Relaxed structures: I41md NbP(001) on F-43m AlAs(110)

6 cells of NbP(001) on 3 of AlAs(110), with [010] along [1-1-2]; the film is strained by +4.1% and −1.9% in the plane and −0.9% along its normal. The learned potential PET-MAD placed the film on the substrate, for up to three pairs of terminations. DFT then relaxed up to 6 Å on each side of the interface, with the rest of the substrate held and the rest of the film rigid, and the same atoms of each slab alone.

The interface (27 Al, 27 As, 30 Nb and 30 P atoms), relaxed in r2SCAN+rVV10:
114
Lattice="4.0073 5.6672 0 -8.0146 5.6672 0 0 0 44.8" pbc="T T F"
As -2.008 4.08 7.165
As 2 4.08 7.165
As -2.008 9.747 7.165
Al -4.011 5.238 7.844
Al -0.003 5.238 7.844
Al -4.011 10.905 7.844
Al -2.003 2.849 9.287
Al 2.004 2.848 9.287
Al -2.003 8.516 9.287
As -0.001 1.425 9.4
As -4.008 7.093 9.4
As -0.001 7.093 9.4
As -2.003 4.222 11.363
As 2.005 4.222 11.363
Al -4.006 5.652 11.403
Al 0.001 5.652 11.403
As -2.003 9.889 11.363
Al -4.006 11.32 11.403
As 0 1.417 13.386
Al -2.004 2.834 13.386
Al 2.004 2.834 13.386
As -4.007 7.084 13.386
As 0 7.084 13.386
Al -2.004 8.501 13.386
Al 0 0 15.389
As -6.011 4.25 15.389
As -2.004 4.25 15.389
As 2.004 4.25 15.389
Al -4.007 5.667 15.389
Al 0 5.667 15.389
As 0 1.417 17.393
Al -2.004 2.834 17.393
Al 2.004 2.834 17.393
As -4.007 7.084 17.393
As 0 7.084 17.393
Al -2.004 8.501 17.393
As 1.952 4.203 19.4
As -6.021 4.277 19.377
As -1.974 4.285 19.393
Al 3.949 5.616 19.356
Al -3.993 5.651 19.375
Al 0.018 5.696 19.419
As -3.957 7.084 21.336
Al -6.092 8.3 21.288
As -0.12 1.287 21.371
Al -1.963 2.925 21.425
As 0.027 7.182 21.395
Al -1.992 8.566 21.394
As 2.001 3.676 23.435
As -5.81 4.257 23.45
Al 3.305 5.75 23.479
Al -4.458 6.317 23.616
As -1.781 3.91 23.801
Al 0.336 6.832 23.805
Nb -4.137 3.483 25.48
Nb 0.452 4.461 25.459
Nb -6.789 5.42 25.544
Nb -2.093 6.279 25.487
Nb -4.836 8.235 25.508
Nb -1.521 1.724 25.555
P 0.835 2.119 26.401
P 2.866 4.971 26.374
P -4.456 5.87 26.389
P -2.485 8.665 26.39
P -1.828 4.022 26.543
P 0.193 6.81 26.47
Nb -0.159 0.669 28.28
Nb -2.837 2.557 28.328
Nb 1.853 3.529 28.266
Nb -5.489 4.454 28.264
Nb -0.812 5.416 28.339
Nb -3.488 7.272 28.285
P -0.477 3.036 29.241
P -3.163 4.93 29.249
P 1.531 5.873 29.242
P -5.83 6.82 29.216
P -1.165 7.77 29.245
P -3.823 9.646 29.219
Nb 0.851 2.096 31.157
Nb -1.821 3.985 31.157
Nb 2.854 4.929 31.157
Nb -4.493 5.874 31.157
Nb 0.183 6.818 31.157
Nb -2.489 8.707 31.157
P -1.486 1.623 32.075
P -4.157 3.512 32.075
P 0.518 4.457 32.075
P -6.829 5.401 32.075
P -2.154 6.346 32.075
P -4.825 8.235 32.075
Nb -0.481 3.04 33.938
Nb -3.153 4.929 33.938
Nb 1.522 5.874 33.938
Nb -5.824 6.818 33.938
Nb -1.149 7.763 33.938
Nb -3.821 9.652 33.938
P -0.147 0.679 34.9
P -2.819 2.568 34.9
P 1.856 3.513 34.9
P -5.49 4.457 34.9
P -0.815 5.402 34.9
P -3.487 7.291 34.9
Nb -1.481 1.622 36.851
Nb -4.153 3.511 36.851
Nb 0.522 4.455 36.851
Nb -6.825 5.4 36.851
Nb -2.149 6.344 36.851
Nb -4.821 8.233 36.851
P 0.854 2.094 37.702
P -1.818 3.983 37.702
P 2.858 4.927 37.702
P -4.489 5.872 37.702
P 0.186 6.816 37.702
P -2.486 8.705 37.702

The strained slab of I41md NbP(001) alone (30 Nb and 30 P atoms), relaxed in r2SCAN+rVV10:
60
Lattice="4.0073 5.6672 0 -8.0146 5.6672 0 0 0 25.6" pbc="T T F"
Nb -1.429 1.537 6.697
Nb 0.575 4.37 6.697
Nb -6.936 5.431 6.685
Nb -4.932 8.264 6.685
Nb -4.191 3.49 6.847
Nb -2.187 6.323 6.847
P -1.797 3.922 7.376
P -4.575 5.887 7.399
P 0.207 6.756 7.376
P -2.571 8.72 7.399
P 0.829 2.066 7.583
P 2.832 4.899 7.583
Nb -2.843 2.537 9.348
Nb -0.84 5.37 9.348
Nb -0.178 0.652 9.429
Nb 1.826 3.486 9.429
Nb -5.531 4.437 9.357
Nb -3.527 7.271 9.357
P -0.527 3.024 10.328
P -3.183 4.902 10.308
P 1.477 5.857 10.328
P -5.843 6.783 10.332
P -1.18 7.736 10.308
P -3.84 9.617 10.332
Nb 0.823 2.07 12.239
Nb -1.849 3.959 12.239
Nb 2.826 4.903 12.239
Nb -4.52 5.848 12.239
Nb 0.155 6.792 12.239
Nb -2.517 8.681 12.239
P -1.513 1.597 13.157
P -4.185 3.486 13.157
P 0.49 4.431 13.157
P -6.857 5.375 13.157
P -2.181 6.32 13.157
P -4.853 8.209 13.157
Nb -0.509 3.014 15.021
Nb -3.18 4.903 15.021
Nb 1.495 5.848 15.021
Nb -5.852 6.792 15.021
Nb -1.177 7.737 15.021
Nb -3.848 9.626 15.021
P -0.175 0.653 15.983
P -2.847 2.542 15.983
P 1.829 3.487 15.983
P -5.518 4.431 15.983
P -0.843 5.376 15.983
P -3.514 7.265 15.983
Nb -1.509 1.596 17.933
Nb -4.181 3.485 17.933
Nb 0.495 4.429 17.933
Nb -6.852 5.374 17.933
Nb -2.177 6.318 17.933
Nb -4.848 8.207 17.933
P 0.826 2.068 18.785
P -1.845 3.957 18.785
P 2.83 4.901 18.785
P -4.517 5.846 18.785
P 0.158 6.79 18.785
P -2.513 8.679 18.785
